Relaxed structures from a DFT study of C on O's site next to N on O's site in HfO2 (P21/c); at a 3-fold site of O

They can include metastable forms, forms that only their symmetry keeps from distorting, and reference structures, such as a clean host or a free molecule. Many lattices were held, and may come from another functional. Learned potentials proposed many of the starting structures, and made any amorphous part.

A supercell with the defect (1 C, 32 Hf, 1 N and 62 O atoms, charge +3), relaxed in r2SCAN:
96
Lattice="1.7293 0 -10.4475 9.3624 0 5.2101 -5.1136 -10.3633 0.0068" pbc="T T T"
Hf -2.871 -10.23 -8.793
O -0.795 -6.169 -8.614
O 1.094 -8.963 -7.895
O 1.039 -3.838 -7.929
O 1.603 -6.458 -7.73
O 1.498 -1.347 -7.679
O -1.757 -9.491 -7.188
O 3.363 -4.312 -7.004
Hf 5.09 -5.365 -6.775
Hf -0.023 -5.408 -6.737
Hf 5.123 -0.126 -6.654
Hf 2.228 -7.957 -6.293
Hf 2.182 -2.82 -6.268
Hf 7.268 -2.81 -6.35
O 3.968 -6.921 -6.067
O 3.904 -1.668 -6.124
O -1.205 -6.911 -6.007
O 5.71 -3.915 -5.36
O 0.638 -9.1 -5.307
O 0.61 -3.943 -5.307
O 5.925 -9.06 -5.242
O 1.12 -6.447 -5.113
O 6.267 -6.442 -5.148
O 1.09 -1.266 -5.085
O 6.23 -1.239 -5.139
O 8.012 -3.486 -4.458
O -2.162 -8.677 -4.445
O 2.956 -8.625 -4.41
O 2.92 -3.426 -4.396
Hf 4.662 -2.378 -4.153
Hf 9.703 -2.439 -4.17
Hf -0.456 -7.558 -4.121
Hf 4.645 -7.502 -4.146
Hf -0.467 -2.403 -4.116
Hf -3.359 -10.159 -3.683
Hf 1.784 -10.154 -3.691
Hf 1.737 -4.964 -3.684
Hf 6.867 -4.992 -3.708
O 3.486 -6.007 -3.451
O 3.504 -0.836 -3.461
O -1.659 -6.099 -3.366
O 8.636 -0.845 -3.432
O 0.199 -9.033 -2.725
O 5.179 -9.004 -2.677
O 0.163 -3.856 -2.698
O 5.303 -3.859 -2.742
O 0.669 -6.516 -2.501
O 5.793 -6.531 -2.53
O 5.813 -1.352 -2.542
O 0.674 -1.335 -2.48
O -2.61 -9.482 -1.772
O 2.455 -9.543 -1.766
O 2.456 -4.366 -1.751
O 7.628 -4.329 -1.838
Hf 4.252 -0.221 -1.574
Hf -0.901 -5.397 -1.51
Hf 4.212 -5.404 -1.55
Hf 9.26 -0.227 -1.451
Hf 1.333 -7.98 -1.108
Hf 6.431 -7.969 -1.067
Hf 1.325 -2.795 -1.096
Hf 6.45 -2.823 -1.127
O 3.079 -6.952 -0.853
O 3.124 -1.831 -0.936
O 8.153 -1.764 -0.809
O -2.082 -6.956 -0.708
O -0.211 -9.087 -0.107
O 4.867 -9.113 -0.086
O -0.235 -3.927 -0.092
O 4.86 -3.925 -0.123
O 0.288 -6.399 0.109
O 5.373 -6.434 0.079
O 0.164 -1.259 0.127
O 5.388 -1.239 0.077
O 2.05 -8.603 0.833
O 7.172 -3.474 0.79
C -2.366 -9.537 0.857
O 2.022 -3.255 0.901
Hf 3.874 -2.456 0.969
Hf -1.151 -7.461 1.117
Hf 3.778 -7.548 1.059
N 2.728 -0.324 1.107
Hf 0.917 -10.134 1.525
Hf 6.033 -4.98 1.51
Hf 0.924 -4.894 1.537
O 2.656 -5.961 1.742
O 7.722 -0.872 1.805
O 4.418 -9.021 2.513
O 4.465 -3.844 2.466
O 4.711 -1.294 2.65
O 4.926 -6.522 2.678
O 1.636 -9.519 3.447
O 6.731 -4.341 3.426
Hf 8.465 -0.229 3.685
Hf 5.551 -7.916 4.019
O 7.257 -1.743 4.37

A supercell with the defect (1 C, 32 Hf, 1 N and 62 O atoms, charge +3), relaxed in HSE06:
96
Lattice="1.7293 0 -10.4475 9.3624 0 5.2101 -5.1136 -10.3633 0.0068" pbc="T T T"
Hf -2.876 -10.229 -8.786
O -0.8 -6.177 -8.599
O 1.106 -8.964 -7.9
O 1.049 -3.836 -7.934
O 1.591 -6.456 -7.723
O 1.492 -1.338 -7.669
O -1.754 -9.485 -7.197
O 3.371 -4.294 -7.019
Hf 5.083 -5.365 -6.777
Hf -0.028 -5.408 -6.736
Hf 5.12 -0.127 -6.648
Hf 7.271 -2.814 -6.351
Hf 2.232 -7.959 -6.292
Hf 2.185 -2.819 -6.266
O 3.896 -1.657 -6.109
O -1.217 -6.894 -5.989
O 3.955 -6.902 -6.048
O 5.718 -3.911 -5.37
O 0.648 -9.099 -5.313
O 0.62 -3.942 -5.313
O 5.944 -9.056 -5.239
O 1.108 -6.451 -5.105
O 6.256 -6.44 -5.146
O 1.076 -1.268 -5.075
O 6.218 -1.239 -5.134
O -2.151 -8.693 -4.461
O 8.023 -3.505 -4.481
O 2.971 -8.645 -4.43
O 2.929 -3.44 -4.411
Hf 4.658 -2.378 -4.153
Hf 9.696 -2.439 -4.172
Hf -0.46 -7.559 -4.119
Hf 4.642 -7.5 -4.147
Hf -0.473 -2.404 -4.114
Hf -3.355 -10.158 -3.681
Hf 1.789 -10.154 -3.69
Hf 1.739 -4.965 -3.685
Hf 6.872 -4.994 -3.71
O 3.476 -6.025 -3.435
O 8.622 -0.867 -3.41
O 3.496 -0.849 -3.448
O -1.67 -6.119 -3.346
O 5.315 -3.862 -2.751
O 0.209 -9.037 -2.731
O 5.182 -9.006 -2.681
O 0.172 -3.86 -2.704
O 0.658 -6.515 -2.494
O 5.785 -6.531 -2.527
O 5.803 -1.351 -2.537
O 0.662 -1.336 -2.471
O 7.641 -4.311 -1.859
O -2.604 -9.469 -1.783
O 2.466 -9.525 -1.784
O 2.465 -4.352 -1.77
Hf 4.208 -5.407 -1.553
Hf 4.248 -0.222 -1.575
Hf -0.904 -5.399 -1.509
Hf 9.255 -0.227 -1.447
Hf 1.335 -7.984 -1.107
Hf 6.435 -7.97 -1.064
Hf 1.331 -2.798 -1.097
Hf 6.455 -2.824 -1.13
O 3.12 -1.823 -0.925
O 3.067 -6.935 -0.835
O 8.139 -1.744 -0.786
O -2.092 -6.948 -0.691
O -0.201 -9.086 -0.112
O 4.877 -9.112 -0.09
O -0.226 -3.925 -0.099
O 4.87 -3.923 -0.132
O 0.277 -6.399 0.118
O 5.364 -6.438 0.083
O 0.148 -1.258 0.138
O 5.381 -1.242 0.083
O 2.064 -8.625 0.814
O 7.184 -3.496 0.769
C -2.355 -9.538 0.87
O 2.034 -3.273 0.882
Hf 3.88 -2.463 0.962
Hf -1.153 -7.457 1.122
Hf 3.773 -7.547 1.057
N 2.723 -0.321 1.107
Hf 0.918 -10.132 1.525
Hf 6.04 -4.983 1.51
Hf 0.925 -4.892 1.54
O 2.642 -5.979 1.761
O 7.706 -0.894 1.828
O 4.427 -9.022 2.509
O 4.478 -3.849 2.456
O 4.916 -6.521 2.682
O 4.691 -1.298 2.654
O 1.65 -9.5 3.428
O 6.743 -4.327 3.407
Hf 8.458 -0.234 3.684
Hf 5.551 -7.914 4.014
O 7.241 -1.726 4.39

A supercell with the defect (1 C, 32 Hf, 1 N and 62 O atoms, charge +3), relaxed in PBEsol:
96
Lattice="1.7293 0 -10.4475 9.3624 0 5.2101 -5.1136 -10.3633 0.0068" pbc="T T T"
Hf -2.861 -10.227 -8.796
O -0.798 -6.164 -8.614
O 1.091 -8.965 -7.893
O 1.042 -3.836 -7.926
O 1.602 -6.46 -7.729
O 1.5 -1.347 -7.684
O -1.751 -9.493 -7.19
O 3.368 -4.309 -7.007
Hf 5.093 -5.37 -6.775
Hf -0.021 -5.412 -6.737
Hf 5.128 -0.13 -6.654
Hf 2.225 -7.961 -6.291
Hf 2.182 -2.824 -6.269
Hf 7.268 -2.814 -6.349
O 3.963 -6.918 -6.063
O 3.903 -1.667 -6.116
O -1.207 -6.911 -6.008
O 5.713 -3.916 -5.357
O 0.639 -9.1 -5.303
O 0.611 -3.942 -5.307
O 5.924 -9.062 -5.245
O 1.117 -6.447 -5.113
O 6.266 -6.442 -5.15
O 1.089 -1.264 -5.088
O 6.231 -1.238 -5.139
O 8.015 -3.484 -4.46
O -2.161 -8.677 -4.445
O 2.959 -8.626 -4.412
O 2.923 -3.428 -4.398
Hf 4.663 -2.371 -4.153
Hf 9.708 -2.431 -4.17
Hf -0.456 -7.552 -4.12
Hf 4.647 -7.498 -4.146
Hf -0.464 -2.397 -4.116
Hf -3.362 -10.154 -3.684
Hf 1.781 -10.148 -3.69
Hf 1.734 -4.959 -3.685
Hf 6.863 -4.985 -3.71
O 3.5 -0.837 -3.457
O -1.662 -6.098 -3.365
O 3.484 -6.008 -3.449
O 8.635 -0.843 -3.43
O 0.198 -9.032 -2.721
O 5.185 -9.001 -2.678
O 0.162 -3.856 -2.696
O 5.303 -3.857 -2.741
O 0.667 -6.515 -2.502
O 5.793 -6.53 -2.531
O 5.811 -1.351 -2.543
O 0.672 -1.337 -2.484
O -2.611 -9.484 -1.769
O 2.458 -9.54 -1.768
O 2.459 -4.364 -1.757
O 7.63 -4.327 -1.84
Hf 4.214 -5.408 -1.55
Hf 4.251 -0.226 -1.572
Hf -0.901 -5.403 -1.509
Hf 9.264 -0.231 -1.454
Hf 1.328 -7.984 -1.107
Hf 6.43 -7.975 -1.07
Hf 1.321 -2.801 -1.099
Hf 6.447 -2.826 -1.127
O 3.073 -6.949 -0.851
O 3.12 -1.832 -0.934
O 8.15 -1.761 -0.807
O -2.086 -6.956 -0.708
O -0.218 -9.089 -0.102
O 4.868 -9.113 -0.088
O -0.236 -3.928 -0.091
O 4.86 -3.924 -0.122
O 0.286 -6.399 0.109
O 5.371 -6.434 0.076
O 0.169 -1.259 0.123
O 5.386 -1.236 0.076
O 2.05 -8.605 0.828
O 7.174 -3.473 0.787
C -2.35 -9.532 0.855
O 2.023 -3.261 0.894
Hf 3.872 -2.451 0.969
Hf -1.156 -7.46 1.119
Hf 3.779 -7.544 1.058
N 2.735 -0.331 1.105
Hf 0.914 -10.13 1.526
Hf 6.03 -4.974 1.509
Hf 0.921 -4.892 1.537
O 2.652 -5.966 1.747
O 7.718 -0.873 1.808
O 4.418 -9.021 2.51
O 4.463 -3.844 2.467
O 4.926 -6.525 2.675
O 4.711 -1.297 2.65
O 1.637 -9.516 3.444
O 6.732 -4.341 3.424
Hf 8.466 -0.233 3.684
Hf 5.548 -7.921 4.021
O 7.257 -1.74 4.374

A supercell with the defect (1 C, 32 Hf, 1 N and 62 O atoms, charge +3), relaxed in RPBE:
96
Lattice="1.7293 0 -10.4475 9.3624 0 5.2101 -5.1136 -10.3633 0.0068" pbc="T T T"
Hf -2.864 -10.229 -8.795
O -0.792 -6.158 -8.637
O 1.071 -8.961 -7.891
O 1.024 -3.84 -7.921
O 1.621 -6.462 -7.739
O 1.511 -1.358 -7.687
O -1.755 -9.498 -7.184
O 3.346 -4.348 -6.971
Hf 5.098 -5.369 -6.775
Hf -0.019 -5.41 -6.738
Hf 5.126 -0.127 -6.66
Hf 2.224 -7.955 -6.294
Hf 2.181 -2.823 -6.267
Hf 7.266 -2.806 -6.349
O 3.919 -1.692 -6.153
O 3.997 -6.964 -6.106
O -1.184 -6.941 -6.036
O 0.626 -9.104 -5.297
O 0.595 -3.947 -5.297
O 5.698 -3.923 -5.348
O 5.907 -9.062 -5.24
O 6.286 -6.444 -5.151
O 1.134 -6.442 -5.121
O 1.105 -1.262 -5.096
O 6.247 -1.238 -5.147
O -2.178 -8.652 -4.421
O 2.931 -8.587 -4.375
O 2.9 -3.397 -4.364
O 7.992 -3.45 -4.422
Hf 4.664 -2.377 -4.153
Hf 9.711 -2.437 -4.17
Hf -0.453 -7.556 -4.122
Hf 4.647 -7.502 -4.147
Hf -0.463 -2.399 -4.116
Hf -3.363 -10.159 -3.684
Hf 1.782 -10.153 -3.692
Hf 1.733 -4.963 -3.681
Hf 6.861 -4.99 -3.705
O 3.509 -5.969 -3.486
O 3.523 -0.808 -3.491
O 8.667 -0.802 -3.472
O -1.638 -6.063 -3.399
O 0.187 -9.028 -2.717
O 5.174 -8.999 -2.669
O 5.287 -3.854 -2.73
O 0.149 -3.848 -2.687
O 5.828 -1.356 -2.551
O 0.682 -6.518 -2.51
O 5.804 -6.535 -2.536
O 0.687 -1.336 -2.489
O -2.622 -9.505 -1.753
O 7.605 -4.362 -1.802
O 2.428 -9.582 -1.729
O 2.432 -4.398 -1.712
Hf 4.257 -0.221 -1.576
Hf -0.9 -5.395 -1.511
Hf 4.213 -5.403 -1.548
Hf 9.264 -0.229 -1.453
Hf 1.331 -7.978 -1.108
Hf 6.429 -7.969 -1.069
Hf 1.32 -2.79 -1.094
Hf 6.443 -2.823 -1.123
O 3.14 -1.859 -0.965
O 3.105 -6.992 -0.889
O 8.18 -1.803 -0.847
O -2.066 -6.973 -0.734
O -0.226 -9.09 -0.103
O 4.854 -9.118 -0.078
O -0.247 -3.93 -0.083
O 4.846 -3.931 -0.111
O 0.301 -6.394 0.1
O 5.386 -6.429 0.071
O 0.183 -1.254 0.114
O 5.398 -1.234 0.071
C -2.375 -9.526 0.831
O 7.146 -3.431 0.83
O 2.019 -8.559 0.873
O 1.993 -3.208 0.941
Hf 3.864 -2.45 0.976
Hf -1.151 -7.464 1.112
Hf 3.78 -7.549 1.059
N 2.735 -0.325 1.083
Hf 0.911 -10.135 1.526
Hf 6.026 -4.975 1.512
Hf 0.927 -4.894 1.536
O 2.686 -5.92 1.703
O 7.749 -0.828 1.767
O 4.402 -9.018 2.52
O 4.448 -3.835 2.478
O 4.725 -1.292 2.641
O 4.941 -6.528 2.669
O 1.602 -9.561 3.486
O 6.705 -4.374 3.461
Hf 8.468 -0.222 3.687
Hf 5.553 -7.923 4.027
O 7.284 -1.778 4.333
